Relaxed surfaces of GaAl3O6 (P-1)

Miller indices refer to the conventional cell with roughly a = 5.7 Å, b = 5.9 Å, c = 6.2 Å, alpha = 76.2°, beta = 76.3°, gamma = 90.0°. A slab's termination, or an adsorbate's site, needn't be the most stable one. Unless it was free, the lattice is the bulk crystal's, which may come from another functional.

A (001) slab (12 Al, 4 Ga and 24 O atoms), relaxed in r2SCAN:
40
Lattice="5.6699 0 0 0.0012 5.8635 0 0 0 23.774" pbc="T T F"
O 1.672 0 7.015
O 4.064 5.862 6.996
O 1.636 2.93 7.092
O 4.099 2.93 7.073
Al 2.872 1.469 7.299
Al 2.871 4.392 7.298
Al 0.029 2.93 7.895
Ga 0.03 5.862 7.862
O 0.013 1.506 8.942
O 0.015 4.355 8.939
O 2.895 1.413 9.109
O 2.892 4.448 9.106
Ga 2.86 2.931 10.122
Al 2.86 5.861 10.13
Al 0.092 1.457 10.81
Al 0.092 4.404 10.811
O 1.28 5.861 10.893
O 1.251 2.931 10.952
O 4.467 2.943 11.026
O 4.428 5.849 10.993
O 5.565 1.451 12.748
O 3.111 1.463 12.822
O 5.605 4.408 12.781
O 3.082 4.396 12.881
Al 4.27 2.937 12.964
Al 4.27 5.854 12.963
Al 1.502 4.396 13.644
Ga 1.502 1.463 13.652
O 1.466 2.981 14.665
O 1.471 5.81 14.668
O 4.346 0.039 14.835
O 4.348 2.888 14.832
Al 4.333 1.464 15.879
Ga 4.333 4.396 15.912
Al 1.49 0.002 16.476
Al 1.49 2.925 16.475
O 0.262 1.465 16.701
O 2.726 1.464 16.682
O 0.299 4.396 16.778
O 2.689 4.394 16.759
